Relaxed structures from a DFT study of gaseous Ru(CO)2; name: dicarbonylruthenium

They can include metastable forms and fragments. An ion may have rearranged or come apart. Learned potentials proposed many of the starting structures.

The neutral form of Ru(CO)2 (2 C, 2 O and 1 Ru atoms, singlet), relaxed in ωB97X-D3(BJ):
5
pbc="F F F"
Ru -1.083 -0.683 -0.536
C 0.157 0.477 -1.116
O 0.951 1.22 -1.491
C -0.271 -0.549 1.06
O 0.246 -0.466 2.083

The cation of Ru(CO)2 (2 C, 2 O and 1 Ru atoms, charge +1, doublet), relaxed in ωB97X-D3(BJ):
5
pbc="F F F"
Ru -1.102 -0.688 -0.549
C 0.186 0.518 -1.169
O 0.965 1.244 -1.536
C -0.275 -0.574 1.125
O 0.227 -0.5 2.13

The anion of Ru(CO)2 (2 C, 2 O and 1 Ru atoms, charge -1, doublet), relaxed in ωB97X-D3(BJ):
5
pbc="F F F"
Ru 0.297 -0.943 0.291
C 1.021 -0.221 -1.243
O 1.31 0.469 -2.151
C -0.938 -0.045 1.325
O -1.689 0.739 1.778
